Relaxed structures from a DFT study of these cases:
- RuO4 adsorbed on a full inhibitor layer of hexafluoroacetylacetone (enol) (bound by Hhfac + NH2* → C5HO2F6* + NH3; 1.7 per nm²) on amorphous Si3N4 with 4.3 NH2 and 4.3 NH per nm²
- the reaction [C5HF6O2]* + RuO4 → [C5HF6O2]O2RuO2* at a full inhibitor layer of hexafluoroacetylacetone (enol) (bound by Hhfac + NH2* → C5HO2F6* + NH3; 1.7 per nm²) on amorphous Si3N4 with 4.3 NH2 and 4.3 NH per nm²
- the reaction RuO4 → RuO4* (in which the surface's Si-N bond parts) at a full inhibitor layer of hexafluoroacetylacetone (enol) (bound by Hhfac + NH2* → C5HO2F6* + NH3; 1.7 per nm²) on amorphous Si3N4 with 4.3 NH2 and 4.3 NH per nm²
- RuO4 adsorbed on a full inhibitor layer of hexafluoroacetylacetone (enol) (bound by Hhfac + NH2* → C5HO2F6* + NH3; 1.7 per nm²), less one molecule per cell, on amorphous Si3N4 with 4.3 NH2 and 4.3 NH per nm²
- the reaction [C5HF6O2]* + RuO4 → [C5HF6O2]O2RuO2* at a full inhibitor layer of hexafluoroacetylacetone (enol) (bound by Hhfac + NH2* → C5HO2F6* + NH3; 1.7 per nm²), less one molecule per cell, on amorphous Si3N4 with 4.3 NH2 and 4.3 NH per nm²
- the reaction RuO4 → RuO4* (in which the surface's Si-N bond parts) at a full inhibitor layer of hexafluoroacetylacetone (enol) (bound by Hhfac + NH2* → C5HO2F6* + NH3; 1.7 per nm²), less one molecule per cell, on amorphous Si3N4 with 4.3 NH2 and 4.3 NH per nm²

They can include metastable forms and reference structures, such as a clean host or a free molecule. Learned potentials proposed many of the starting structures, and made any amorphous part.

A slab (C5F6H27N45O6RuSi31), relaxed in r2SCAN+rVV10 with the first 39 atoms held:
121
Lattice="10.7284 0 0 0.5929 10.8538 0 0 0 25" pbc="T T F"
H 2.188 4.547 6
H 5.754 2.33 6.18
H 10.494 4.261 6.169
H 3.997 7.335 6.398
H 6.981 8.052 6.418
H 3.483 2.948 6.589
H 6.258 10.457 6.727
H 5.228 4.859 6.786
Si 1.007 4.577 6.898
H 1.956 8.568 7.009
H 10.335 1.802 7.179
N 3.734 6.919 7.282
Si 5.192 1.868 7.478
N 3.711 2.662 7.536
N 8.811 6.255 7.483
H 2.967 10.382 7.474
N 5.474 0.144 7.553
H 8.732 0.884 7.606
H 11.187 8.916 7.608
N 0.959 6.191 7.706
Si 7.428 7.49 7.714
N 8.138 0.096 7.828
Si 4.791 5.75 7.882
Si 2.231 7.385 7.867
N 10.335 8.554 8.019
N 1.193 3.546 8.275
Si 10.277 6.88 8.401
N 3.258 10.443 8.433
Si 10.619 2.415 8.501
N 6.178 6.616 8.522
Si 6.697 0.455 8.707
N 6.376 2.136 8.839
Si 2.889 3.427 8.774
Si 9.291 9.658 8.783
Si 8.696 4.95 8.914
N 7.897 8.588 8.904
N 9.094 3.269 8.985
N 3.942 4.813 9.137
N 2.371 7.853 9.543
Si 2.265 0.797 9.613
N 0.541 1.13 9.555
Si 3.485 9.26 9.63
Si 7.498 3.028 9.84
N 9.793 5.973 9.783
N 7.271 4.74 9.884
N 3.078 2.263 9.999
N 4.984 8.631 10.006
Si 6.647 8.918 10.046
Si 6.427 6.199 10.219
N 7.107 10.532 10.346
N 9.648 10.507 10.319
Si 3.917 5.096 10.828
N 3.431 10.56 10.803
Si 10.53 0.253 10.892
Si 1.957 7.066 11.108
N 7.04 7.589 11.102
N 5.011 6.286 11.228
N 2.292 5.346 11.286
Si 10.021 5.748 11.44
N 7.796 2.465 11.458
Si 8.424 10.337 11.519
Si 3.664 2.455 11.623
N 4.635 3.8 11.609
Si 4.712 7.935 11.623
N 0.968 9.673 11.626
N 10.512 4.115 11.779
N 11.101 7.05 11.769
N 3.037 7.995 12.137
N 4.749 1.272 12.23
N 10.498 1.359 12.253
Si 9.435 2.775 12.273
Si 4.39 10.713 12.252
Si 1.424 4.251 12.381
Si 10.631 8.573 12.44
N 8.952 8.862 12.387
H 5.079 4.024 12.497
N 8.705 6.008 12.501
Si 6.459 1.787 12.562
N 2.212 2.705 12.566
Si 7.913 7.504 12.562
N 5.273 9.281 12.58
N 7.392 0.395 12.896
Si 2.149 9.353 12.862
Si 1.293 1.386 13.164
H 8.592 5.318 13.236
N 2.936 10.841 13.295
H 5.658 9.112 13.501
N 6.205 2.886 13.834
H 7.937 10.731 13.76
N 9.078 3.212 13.912
N 0.862 8.807 13.887
N 1.296 4.781 14.012
N 7.04 7.576 14.056
H 6.977 3.407 14.221
H 0.956 5.701 14.247
O 4.202 6.013 14.213
H 9.903 3.62 14.348
H 6.737 6.688 14.436
H 8.759 2.453 14.503
H 5.433 2.727 14.47
O 0.78 1.683 14.748
H 1.99 4.464 14.675
H 0.937 8.186 14.68
H 7.469 8.114 14.797
O 3.704 8.594 15.033
O 3.596 2.076 15.302
F 5.878 10.658 15.376
F 9.452 0.166 15.59
Ru 3.889 6.99 15.56
C 0.933 0.983 15.845
C 3.382 1.087 15.979
O 2.434 6.472 16.254
C 2.095 0.61 16.428
C 4.637 0.305 16.451
C 10.32 0.657 16.485
O 5.16 6.888 16.669
F 9.777 1.79 16.978
F 5.487 1.126 17.079
F 4.958 10.138 17.273
H 2.646 10.798 17.276
F 11.019 10.635 17.489

A slab (C5F6H27N45O6RuSi31), relaxed in r2SCAN+rVV10 with the first 39 atoms held:
121
Lattice="10.7284 0 0 0.5929 10.8538 0 0 0 25" pbc="T T F"
H 2.188 4.547 6
H 5.754 2.33 6.18
H 10.494 4.261 6.169
H 3.997 7.335 6.398
H 6.981 8.052 6.418
H 3.483 2.948 6.589
H 6.258 10.457 6.727
H 5.228 4.859 6.786
Si 1.007 4.577 6.898
H 1.956 8.568 7.009
H 10.335 1.802 7.179
N 3.734 6.919 7.282
Si 5.192 1.868 7.478
N 3.711 2.662 7.536
N 8.811 6.255 7.483
H 2.967 10.382 7.474
N 5.474 0.144 7.553
H 8.732 0.884 7.606
H 11.187 8.916 7.608
N 0.959 6.191 7.706
Si 7.428 7.49 7.714
N 8.138 0.096 7.828
Si 4.791 5.75 7.882
Si 2.231 7.385 7.867
N 10.335 8.554 8.019
N 1.193 3.546 8.275
Si 10.277 6.88 8.401
N 3.258 10.443 8.433
Si 10.619 2.415 8.501
N 6.178 6.616 8.522
Si 6.697 0.455 8.707
N 6.376 2.136 8.839
Si 2.889 3.427 8.774
Si 9.291 9.658 8.783
Si 8.696 4.95 8.914
N 7.897 8.588 8.904
N 9.094 3.269 8.985
N 3.942 4.813 9.137
N 2.371 7.853 9.543
Si 2.264 0.796 9.615
N 0.54 1.128 9.555
Si 3.484 9.26 9.632
Si 7.498 3.03 9.842
N 9.792 5.974 9.782
N 7.271 4.743 9.882
N 3.077 2.263 10
N 4.983 8.628 10.003
Si 6.644 8.92 10.044
Si 6.428 6.201 10.219
N 7.106 10.533 10.349
N 9.647 10.498 10.318
Si 3.924 5.09 10.828
N 3.431 10.559 10.807
Si 10.526 0.25 10.89
Si 1.966 7.059 11.104
N 7.032 7.595 11.107
N 5.013 6.284 11.228
N 2.301 5.339 11.285
Si 10.026 5.743 11.435
N 7.795 2.477 11.462
Si 8.424 10.313 11.522
Si 3.666 2.455 11.622
N 4.647 3.795 11.607
Si 4.719 7.934 11.626
N 0.965 9.676 11.637
N 10.517 4.112 11.772
N 11.111 7.039 11.762
N 3.04 7.993 12.133
N 4.745 1.272 12.24
N 10.493 1.358 12.248
Si 9.439 2.778 12.272
Si 4.383 10.712 12.264
Si 1.427 4.254 12.382
Si 10.641 8.557 12.433
N 8.969 8.844 12.379
H 5.093 4.021 12.494
N 8.71 6.003 12.496
Si 6.464 1.769 12.556
N 2.222 2.71 12.576
Si 7.918 7.5 12.56
N 5.253 9.279 12.591
N 7.337 0.34 12.885
Si 2.151 9.347 12.862
Si 1.283 1.388 13.159
H 8.584 5.318 13.232
N 2.925 10.841 13.302
H 5.769 9.134 13.451
H 7.648 0.048 13.801
N 6.245 2.876 13.836
N 9.108 3.178 13.926
N 0.872 8.766 13.89
N 1.271 4.816 14
N 7.029 7.579 14.038
H 7.066 3.336 14.21
H 0.893 5.731 14.194
O 4.236 6.012 14.186
H 9.916 3.658 14.321
H 6.652 6.7 14.368
H 8.933 2.368 14.516
H 5.538 2.679 14.528
H 1.003 8.059 14.601
O 0.825 1.727 14.744
H 1.947 4.549 14.701
H 7.496 8.041 14.806
O 3.653 8.538 15.105
O 9.171 0.253 15.377
F 3.523 1.65 15.496
Ru 3.933 6.933 15.575
C 1.231 1.137 15.849
F 9.242 8.555 16.006
C 10.577 10.538 16.076
O 2.543 6.311 16.312
C 2.53 1.704 16.401
C 0.555 0.175 16.504
O 5.252 6.855 16.628
F 2.355 3.006 16.705
C 10.16 9.198 16.735
F 0.467 8.364 16.922
H 1.603 10.58 17.375
F 2.942 1.075 17.503
F 9.625 9.452 17.943

A slab (C5F6H27N45O6RuSi31), relaxed in r2SCAN+rVV10 with the first 39 atoms held:
121
Lattice="10.7284 0 0 0.5929 10.8538 0 0 0 25" pbc="T T F"
H 2.188 4.547 6
H 5.754 2.33 6.18
H 10.494 4.261 6.169
H 3.997 7.335 6.398
H 6.981 8.052 6.418
H 3.483 2.948 6.589
H 6.258 10.457 6.727
H 5.228 4.859 6.786
Si 1.007 4.577 6.898
H 1.956 8.568 7.009
H 10.335 1.802 7.179
N 3.734 6.919 7.282
Si 5.192 1.868 7.478
N 3.711 2.662 7.536
N 8.811 6.255 7.483
H 2.967 10.382 7.474
N 5.474 0.144 7.553
H 8.732 0.884 7.606
H 11.187 8.916 7.608
N 0.959 6.191 7.706
Si 7.428 7.49 7.714
N 8.138 0.096 7.828
Si 4.791 5.75 7.882
Si 2.231 7.385 7.867
N 10.335 8.554 8.019
N 1.193 3.546 8.275
Si 10.277 6.88 8.401
N 3.258 10.443 8.433
Si 10.619 2.415 8.501
N 6.178 6.616 8.522
Si 6.697 0.455 8.707
N 6.376 2.136 8.839
Si 2.889 3.427 8.774
Si 9.291 9.658 8.783
Si 8.696 4.95 8.914
N 7.897 8.588 8.904
N 9.094 3.269 8.985
N 3.942 4.813 9.137
N 2.371 7.853 9.543
Si 2.267 0.797 9.614
N 0.543 1.135 9.554
Si 3.483 9.258 9.629
Si 7.496 3.029 9.841
N 9.798 5.967 9.786
N 7.273 4.742 9.888
N 3.079 2.263 10
N 4.981 8.631 9.999
Si 6.641 8.919 10.042
Si 6.424 6.202 10.219
N 7.102 10.532 10.343
N 9.642 10.523 10.311
Si 3.918 5.095 10.825
N 3.431 10.558 10.807
Si 10.526 0.26 10.884
Si 1.962 7.068 11.106
N 7.026 7.595 11.109
N 5.005 6.289 11.223
N 2.291 5.346 11.273
Si 10.029 5.749 11.448
N 7.795 2.466 11.46
Si 8.423 10.341 11.512
Si 3.664 2.454 11.625
N 4.635 3.799 11.608
Si 4.711 7.941 11.622
N 0.968 9.675 11.595
N 10.522 4.118 11.813
N 11.109 7.051 11.77
N 3.038 7.993 12.139
N 4.747 1.27 12.232
N 10.494 1.357 12.254
Si 9.436 2.776 12.274
Si 4.392 10.709 12.256
Si 1.45 4.265 12.384
Si 10.636 8.58 12.424
N 8.961 8.864 12.363
H 5.064 4.028 12.503
N 8.719 6.025 12.51
Si 6.457 1.784 12.562
N 2.212 2.705 12.569
Si 7.918 7.516 12.556
N 5.254 9.278 12.596
Si 2.142 9.357 12.832
N 7.388 0.39 12.893
Si 1.289 1.386 13.161
H 8.549 5.318 13.217
N 2.932 10.836 13.3
H 5.785 9.121 13.448
H 7.919 10.711 13.748
N 6.19 2.874 13.84
N 9.042 3.199 13.909
N 0.856 8.829 13.869
N 1.528 4.92 13.985
N 7.048 7.657 14.041
O 4.553 5.678 14.118
H 6.942 3.426 14.221
H 0.987 5.744 14.208
H 6.449 6.883 14.305
H 9.843 3.593 14.391
H 8.691 2.438 14.479
H 5.433 2.676 14.482
H 0.979 8.182 14.633
O 0.806 1.749 14.741
H 1.519 4.254 14.747
H 7.588 7.949 14.845
O 3.661 1.882 15.336
F 5.544 0.037 15.548
F 9.385 0.274 15.536
Ru 3.898 5.998 15.646
O 2.73 7.221 15.571
C 0.885 1.011 15.834
C 3.333 0.864 15.905
F 4.593 9.42 15.933
C 5.011 10.66 16.231
C 2.006 0.533 16.4
C 10.245 0.761 16.441
O 3.293 4.605 16.38
O 5.166 6.568 16.603
F 9.729 1.93 16.881
H 2.512 10.702 17.232
F 5.305 10.687 17.543
F 10.879 10.772 17.476

A slab (C5F6H27N45O2Si31), relaxed in r2SCAN+rVV10 with the first 39 atoms held:
116
Lattice="10.7284 0 0 0.5929 10.8538 0 0 0 25" pbc="T T F"
H 2.188 4.547 6
H 5.754 2.33 6.18
H 10.494 4.261 6.169
H 3.997 7.335 6.398
H 6.981 8.052 6.418
H 3.483 2.948 6.589
H 6.258 10.457 6.727
H 5.228 4.859 6.786
Si 1.007 4.577 6.898
H 1.956 8.568 7.009
H 10.335 1.802 7.179
N 3.734 6.919 7.282
Si 5.192 1.868 7.478
N 3.711 2.662 7.536
N 8.811 6.255 7.483
H 2.967 10.382 7.474
N 5.474 0.144 7.553
H 8.732 0.884 7.606
H 11.187 8.916 7.608
N 0.959 6.191 7.706
Si 7.428 7.49 7.714
N 8.138 0.096 7.828
Si 4.791 5.75 7.882
Si 2.231 7.385 7.867
N 10.335 8.554 8.019
N 1.193 3.546 8.275
Si 10.277 6.88 8.401
N 3.258 10.443 8.433
Si 10.619 2.415 8.501
N 6.178 6.616 8.522
Si 6.697 0.455 8.707
N 6.376 2.136 8.839
Si 2.889 3.427 8.774
Si 9.291 9.658 8.783
Si 8.696 4.95 8.914
N 7.897 8.588 8.904
N 9.094 3.269 8.985
N 3.942 4.813 9.137
N 2.371 7.853 9.543
Si 2.265 0.795 9.614
N 0.541 1.132 9.554
Si 3.485 9.26 9.629
Si 7.499 3.028 9.841
N 9.795 5.971 9.786
N 7.275 4.74 9.893
N 3.079 2.261 9.998
N 4.98 8.628 9.997
Si 6.64 8.919 10.039
Si 6.425 6.199 10.217
N 7.102 10.531 10.345
N 9.643 10.517 10.315
Si 3.919 5.095 10.825
N 3.425 10.559 10.811
Si 10.526 0.257 10.884
Si 1.962 7.062 11.102
N 7.031 7.593 11.103
N 5.011 6.284 11.245
N 2.292 5.34 11.273
Si 10.025 5.747 11.444
N 7.799 2.458 11.459
Si 8.423 10.337 11.515
Si 3.662 2.449 11.622
N 4.629 3.797 11.608
Si 4.708 7.944 11.612
N 0.964 9.674 11.606
N 10.515 4.115 11.792
N 11.109 7.046 11.769
N 3.038 7.987 12.138
N 4.748 1.272 12.238
N 10.496 1.354 12.252
Si 9.439 2.773 12.275
Si 4.391 10.709 12.259
Si 1.432 4.251 12.378
Si 10.637 8.572 12.428
N 8.961 8.861 12.375
H 5.109 4.005 12.481
N 8.716 6.022 12.51
Si 7.915 7.512 12.549
Si 6.462 1.782 12.56
N 2.208 2.696 12.563
N 5.254 9.277 12.59
Si 2.148 9.356 12.826
N 7.389 0.387 12.9
Si 1.29 1.378 13.16
H 8.572 5.326 13.233
N 2.935 10.832 13.309
H 5.775 9.124 13.447
H 7.905 10.702 13.749
N 6.213 2.897 13.822
N 9.085 3.198 13.917
N 0.872 8.811 13.874
N 1.367 4.828 14.003
N 7.034 7.653 14.035
H 1.187 5.812 14.145
H 7.002 3.394 14.21
H 6.398 6.907 14.286
H 9.895 3.636 14.35
H 8.79 2.43 14.509
H 5.448 2.74 14.467
H 2.113 4.51 14.608
H 0.973 8.147 14.628
O 0.769 1.692 14.742
H 7.594 7.893 14.842
O 3.576 2.187 15.302
F 5.722 10.572 15.458
F 9.463 0.189 15.632
C 0.934 1.042 15.863
C 3.379 1.215 16.008
C 4.641 0.448 16.484
C 2.102 0.724 16.468
C 10.327 0.705 16.513
F 5.6 1.295 16.868
F 9.771 1.837 16.996
H 2.071 0.092 17.343
F 4.995 10.458 17.499
F 11.043 10.7 17.532

A slab (C5F6H27N45O2Si31), relaxed in r2SCAN+rVV10 with the first 39 atoms held:
116
Lattice="10.7284 0 0 0.5929 10.8538 0 0 0 25" pbc="T T F"
H 2.188 4.547 6
H 5.754 2.33 6.18
H 10.494 4.261 6.169
H 3.997 7.335 6.398
H 6.981 8.052 6.418
H 3.483 2.948 6.589
H 6.258 10.457 6.727
H 5.228 4.859 6.786
Si 1.007 4.577 6.898
H 1.956 8.568 7.009
H 10.335 1.802 7.179
N 3.734 6.919 7.282
Si 5.192 1.868 7.478
N 3.711 2.662 7.536
N 8.811 6.255 7.483
H 2.967 10.382 7.474
N 5.474 0.144 7.553
H 8.732 0.884 7.606
H 11.187 8.916 7.608
N 0.959 6.191 7.706
Si 7.428 7.49 7.714
N 8.138 0.096 7.828
Si 4.791 5.75 7.882
Si 2.231 7.385 7.867
N 10.335 8.554 8.019
N 1.193 3.546 8.275
Si 10.277 6.88 8.401
N 3.258 10.443 8.433
Si 10.619 2.415 8.501
N 6.178 6.616 8.522
Si 6.697 0.455 8.707
N 6.376 2.136 8.839
Si 2.889 3.427 8.774
Si 9.291 9.658 8.783
Si 8.696 4.95 8.914
N 7.897 8.588 8.904
N 9.094 3.269 8.985
N 3.942 4.813 9.137
N 2.371 7.853 9.543
Si 2.264 0.795 9.614
N 0.54 1.132 9.555
Si 3.486 9.259 9.629
Si 7.499 3.028 9.841
N 9.796 5.971 9.785
N 7.274 4.74 9.891
N 3.077 2.261 9.999
N 4.981 8.629 10
Si 6.64 8.918 10.04
Si 6.425 6.199 10.216
N 7.102 10.531 10.345
N 9.642 10.515 10.317
Si 3.918 5.095 10.825
N 3.426 10.559 10.81
Si 10.524 0.258 10.886
Si 1.962 7.063 11.103
N 7.032 7.593 11.103
N 5.012 6.283 11.244
N 2.291 5.341 11.274
Si 10.027 5.747 11.442
N 7.797 2.461 11.46
Si 8.421 10.337 11.516
Si 3.66 2.449 11.623
N 4.627 3.797 11.609
Si 4.711 7.942 11.615
N 0.962 9.675 11.608
N 10.517 4.115 11.791
N 11.108 7.048 11.772
N 3.039 7.987 12.139
N 4.747 1.272 12.237
N 10.493 1.356 12.254
Si 9.437 2.776 12.276
Si 4.393 10.708 12.257
Si 1.432 4.252 12.379
Si 10.635 8.573 12.431
N 8.958 8.861 12.381
H 5.104 4.006 12.483
N 8.712 6.015 12.501
Si 6.46 1.783 12.559
N 2.207 2.696 12.567
Si 7.916 7.507 12.551
N 5.26 9.277 12.59
Si 2.148 9.355 12.826
N 7.39 0.391 12.899
Si 1.289 1.376 13.16
H 8.584 5.328 13.235
N 2.937 10.832 13.306
H 5.739 9.111 13.468
H 7.904 10.707 13.749
N 6.208 2.894 13.825
N 9.081 3.211 13.917
N 0.872 8.814 13.876
N 1.367 4.828 14.005
N 7.041 7.619 14.042
H 1.203 5.815 14.148
H 6.996 3.39 14.216
H 9.895 3.646 14.345
H 6.517 6.804 14.335
H 8.792 2.441 14.511
H 5.445 2.73 14.471
H 2.103 4.496 14.615
H 0.971 8.154 14.633
O 0.772 1.672 14.749
H 7.574 7.967 14.828
O 3.568 2.16 15.324
F 5.762 10.592 15.417
F 9.436 0.214 15.554
C 0.936 0.973 15.841
C 3.377 1.17 16.005
C 2.104 0.647 16.44
C 4.647 0.408 16.469
C 10.333 0.584 16.473
F 5.58 1.256 16.907
F 9.819 1.653 17.119
H 2.67 10.832 17.287
F 5.005 10.365 17.439
F 11.05 10.445 17.363

A slab (C5F6H27N45O6RuSi31), relaxed in r2SCAN+rVV10 with the first 39 atoms held:
121
Lattice="10.7284 0 0 0.5929 10.8538 0 0 0 25" pbc="T T F"
H 2.188 4.547 6
H 5.754 2.33 6.18
H 10.494 4.261 6.169
H 3.997 7.335 6.398
H 6.981 8.052 6.418
H 3.483 2.948 6.589
H 6.258 10.457 6.727
H 5.228 4.859 6.786
Si 1.007 4.577 6.898
H 1.956 8.568 7.009
H 10.335 1.802 7.179
N 3.734 6.919 7.282
Si 5.192 1.868 7.478
N 3.711 2.662 7.536
N 8.811 6.255 7.483
H 2.967 10.382 7.474
N 5.474 0.144 7.553
H 8.732 0.884 7.606
H 11.187 8.916 7.608
N 0.959 6.191 7.706
Si 7.428 7.49 7.714
N 8.138 0.096 7.828
Si 4.791 5.75 7.882
Si 2.231 7.385 7.867
N 10.335 8.554 8.019
N 1.193 3.546 8.275
Si 10.277 6.88 8.401
N 3.258 10.443 8.433
Si 10.619 2.415 8.501
N 6.178 6.616 8.522
Si 6.697 0.455 8.707
N 6.376 2.136 8.839
Si 2.889 3.427 8.774
Si 9.291 9.658 8.783
Si 8.696 4.95 8.914
N 7.897 8.588 8.904
N 9.094 3.269 8.985
N 3.942 4.813 9.137
N 2.371 7.853 9.543
Si 2.259 0.796 9.616
N 0.538 1.132 9.559
Si 3.481 9.259 9.631
Si 7.496 3.029 9.838
N 9.795 5.972 9.783
N 7.274 4.741 9.889
N 3.078 2.258 9.996
N 4.979 8.632 9.989
Si 6.638 8.922 10.036
Si 6.427 6.199 10.215
N 7.106 10.532 10.345
N 9.649 10.506 10.316
Si 3.921 5.091 10.825
N 3.408 10.559 10.824
Si 10.523 0.262 10.894
Si 1.967 7.058 11.098
N 7.022 7.599 11.108
N 5.014 6.279 11.239
N 2.295 5.338 11.268
Si 10.034 5.744 11.439
N 7.79 2.462 11.455
Si 8.428 10.329 11.515
Si 3.656 2.445 11.622
N 4.627 3.791 11.609
Si 4.717 7.939 11.605
N 0.965 9.687 11.633
N 10.528 4.112 11.776
N 0.386 7.047 11.759
N 3.045 7.984 12.131
N 4.745 1.267 12.234
N 10.48 1.359 12.258
Si 9.434 2.788 12.265
Si 4.395 10.706 12.256
Si 1.441 4.251 12.38
Si 10.644 8.564 12.434
N 8.969 8.855 12.379
H 5.092 3.998 12.491
N 8.72 6.017 12.498
Si 7.922 7.506 12.549
Si 6.462 1.777 12.554
N 2.209 2.687 12.569
N 5.251 9.272 12.582
Si 2.156 9.34 12.835
N 7.388 0.382 12.89
Si 1.262 1.391 13.191
H 8.579 5.316 13.219
N 2.938 10.829 13.349
H 5.823 9.121 13.405
N 6.196 2.877 13.83
H 7.959 10.723 13.758
N 9.051 3.269 13.882
N 0.893 8.765 13.88
N 1.392 4.869 13.984
N 7.045 7.649 14.033
H 1.334 5.866 14.122
H 6.962 3.419 14.201
H 9.867 3.681 14.331
H 6.432 6.891 14.306
H 8.706 2.538 14.489
H 5.47 2.664 14.502
H 0.998 8.062 14.597
O 0.763 1.813 14.715
H 1.986 4.432 14.675
H 7.6 7.925 14.833
F 5.917 10.659 15.067
F 9.623 0.027 15.423
O 3.598 1.818 15.511
F 4.393 9.207 15.625
C 3.229 0.697 15.75
C 4.882 10.428 15.885
C 0.796 1.37 15.992
H 2.161 10.171 16.091
C 1.865 0.339 16.338
C 10.099 0.843 16.366
F 9.238 1.862 16.499
O 1.029 2.502 16.84
F 5.356 10.419 17.138
F 10.111 0.173 17.528
O 2.098 0.406 17.755
Ru 1.861 2.127 18.479
O 3.347 2.891 18.577
O 0.71 2.107 19.693

A slab (C5F6H27N45O6RuSi31), relaxed in r2SCAN+rVV10 with the first 39 atoms held:
121
Lattice="10.7284 0 0 0.5929 10.8538 0 0 0 25" pbc="T T F"
H 2.188 4.547 6
H 5.754 2.33 6.18
H 10.494 4.261 6.169
H 3.997 7.335 6.398
H 6.981 8.052 6.418
H 3.483 2.948 6.589
H 6.258 10.457 6.727
H 5.228 4.859 6.786
Si 1.007 4.577 6.898
H 1.956 8.568 7.009
H 10.335 1.802 7.179
N 3.734 6.919 7.282
Si 5.192 1.868 7.478
N 3.711 2.662 7.536
N 8.811 6.255 7.483
H 2.967 10.382 7.474
N 5.474 0.144 7.553
H 8.732 0.884 7.606
H 11.187 8.916 7.608
N 0.959 6.191 7.706
Si 7.428 7.49 7.714
N 8.138 0.096 7.828
Si 4.791 5.75 7.882
Si 2.231 7.385 7.867
N 10.335 8.554 8.019
N 1.193 3.546 8.275
Si 10.277 6.88 8.401
N 3.258 10.443 8.433
Si 10.619 2.415 8.501
N 6.178 6.616 8.522
Si 6.697 0.455 8.707
N 6.376 2.136 8.839
Si 2.889 3.427 8.774
Si 9.291 9.658 8.783
Si 8.696 4.95 8.914
N 7.897 8.588 8.904
N 9.094 3.269 8.985
N 3.942 4.813 9.137
N 2.371 7.853 9.543
Si 2.259 0.796 9.616
N 0.538 1.132 9.559
Si 3.481 9.259 9.631
Si 7.496 3.029 9.839
N 9.795 5.971 9.783
N 7.274 4.741 9.889
N 3.078 2.258 9.996
N 4.979 8.632 9.99
Si 6.639 8.921 10.036
Si 6.427 6.2 10.215
N 7.106 10.532 10.345
N 9.648 10.507 10.316
Si 3.921 5.091 10.825
N 3.408 10.558 10.824
Si 10.522 0.263 10.895
Si 1.967 7.058 11.098
N 7.024 7.599 11.107
N 5.014 6.279 11.24
N 2.295 5.338 11.268
Si 10.033 5.744 11.439
N 7.789 2.463 11.457
Si 8.427 10.329 11.515
Si 3.656 2.446 11.622
N 4.628 3.791 11.609
Si 4.716 7.939 11.605
N 0.964 9.687 11.634
N 10.528 4.112 11.777
N 0.386 7.047 11.759
N 3.045 7.984 12.13
N 4.744 1.267 12.234
N 10.48 1.36 12.259
Si 9.433 2.788 12.267
Si 4.394 10.706 12.256
Si 1.441 4.252 12.38
Si 10.644 8.564 12.434
N 8.969 8.856 12.379
H 5.09 3.999 12.491
N 8.719 6.017 12.498
Si 7.922 7.506 12.549
Si 6.46 1.777 12.555
N 2.209 2.688 12.568
N 5.251 9.273 12.582
Si 2.155 9.34 12.834
N 7.385 0.381 12.89
Si 1.263 1.393 13.191
H 8.581 5.318 13.221
N 2.937 10.829 13.347
H 5.82 9.122 13.407
N 6.193 2.874 13.833
H 7.956 10.723 13.758
N 9.05 3.268 13.883
N 0.894 8.763 13.88
N 1.392 4.869 13.985
N 7.043 7.647 14.033
H 1.333 5.867 14.119
H 6.957 3.418 14.206
H 9.866 3.675 14.336
H 6.43 6.887 14.301
H 8.698 2.538 14.488
H 5.468 2.659 14.505
H 1.002 8.054 14.592
O 0.778 1.824 14.718
H 1.996 4.439 14.67
H 7.598 7.919 14.834
F 5.907 10.641 15.085
F 9.592 0.063 15.328
O 3.588 1.796 15.544
F 4.381 9.183 15.622
C 3.215 0.673 15.763
C 4.867 10.402 15.895
C 0.78 1.345 15.983
H 2.138 10.143 16.039
C 1.84 0.301 16.32
C 10.073 0.818 16.317
F 9.225 1.841 16.501
O 1.004 2.453 16.864
F 5.333 10.383 17.151
F 10.065 0.084 17.44
O 2.044 0.326 17.743
Ru 1.79 2.025 18.513
O 3.275 2.781 18.675
O 0.606 1.967 19.693
